Relaxed structures: In4SiS4

A uniaxial stress strained In4SiS4 along [010]. Positive strain is tensile. Indices refer to the conventional cell of the ordered crystal (Cc). The atoms and the rest of the lattice relaxed, so that the only stress is the imposed one.

In4SiS4 (Cc), -2% uniaxial strain along [010], relaxed in PBEsol (VASP):
{"group": "Cc", "cell": {"a": 13.729, "b": 10.627, "c": 6.642, "beta": 115.19}, "sites": [["In", "4a", 0.2072, 0.4079, 0.0774], ["In", "4a", 0.3455, 0.1773, 0.3912], ["In", "4a", 0.3947, 0.1099, 0.9714], ["In", "4a", 0.4862, 0.4539, 0.4827], ["S", "4a", 0.0572, 0.3941, 0.299], ["S", "4a", 0.0594, 0.2392, 0.752], ["S", "4a", 0.1556, 0.0782, 0.4108], ["S", "4a", 0.3037, 0.3219, 0.7276], ["Si", "4a", 0.1424, 0.2549, 0.5444]]}

In4SiS4 (Cc), -1% uniaxial strain along [010], relaxed in PBEsol (VASP):
{"group": "Cc", "cell": {"a": 13.712, "b": 10.735, "c": 6.593, "beta": 115.45}, "sites": [["In", "4a", 0.2092, 0.4106, 0.0804], ["In", "4a", 0.3421, 0.1746, 0.3869], ["In", "4a", 0.3962, 0.1082, 0.9725], ["In", "4a", 0.4837, 0.4493, 0.4734], ["S", "4a", 0.0579, 0.3922, 0.2985], ["S", "4a", 0.0608, 0.2425, 0.7577], ["S", "4a", 0.1536, 0.0783, 0.4107], ["S", "4a", 0.3056, 0.318, 0.7301], ["Si", "4a", 0.1428, 0.2538, 0.5462]]}

In4SiS4 (Cc), +1% uniaxial strain along [010], relaxed in PBEsol (VASP):
{"group": "Cc", "cell": {"a": 13.659, "b": 10.952, "c": 6.538, "beta": 115.86}, "sites": [["In", "4a", 0.2107, 0.4128, 0.0821], ["In", "4a", 0.3415, 0.1746, 0.3869], ["In", "4a", 0.3957, 0.1062, 0.9723], ["In", "4a", 0.4824, 0.4469, 0.4632], ["S", "4a", 0.0576, 0.3904, 0.2971], ["S", "4a", 0.0617, 0.2455, 0.7626], ["S", "4a", 0.1524, 0.0812, 0.411], ["S", "4a", 0.3074, 0.3147, 0.7341], ["Si", "4a", 0.1427, 0.254, 0.5473]]}

In4SiS4 (Cc), +2% uniaxial strain along [010], relaxed in PBEsol (VASP):
{"group": "Cc", "cell": {"a": 13.644, "b": 11.061, "c": 6.509, "beta": 116.07}, "sites": [["In", "4a", 0.2109, 0.414, 0.0827], ["In", "4a", 0.3414, 0.1759, 0.3872], ["In", "4a", 0.395, 0.105, 0.9721], ["In", "4a", 0.4826, 0.446, 0.4589], ["S", "4a", 0.0572, 0.3895, 0.2958], ["S", "4a", 0.062, 0.2467, 0.7646], ["S", "4a", 0.1522, 0.0828, 0.4113], ["S", "4a", 0.308, 0.3137, 0.7361], ["Si", "4a", 0.1426, 0.2542, 0.5478]]}

In4SiS4 (Cc), +2% uniaxial strain along [010], other dimensions held, relaxed in PBEsol (VASP):
{"group": "Cc", "cell": {"a": 13.688, "b": 11.061, "c": 6.562, "beta": 115.68}, "sites": [["In", "4a", 0.2102, 0.4128, 0.0814], ["In", "4a", 0.3417, 0.1746, 0.3897], ["In", "4a", 0.3961, 0.106, 0.9736], ["In", "4a", 0.4829, 0.4456, 0.4604], ["S", "4a", 0.0585, 0.3904, 0.2995], ["S", "4a", 0.0616, 0.2466, 0.7622], ["S", "4a", 0.1511, 0.0833, 0.4088], ["S", "4a", 0.3072, 0.3128, 0.7337], ["Si", "4a", 0.1426, 0.2543, 0.5473]]}
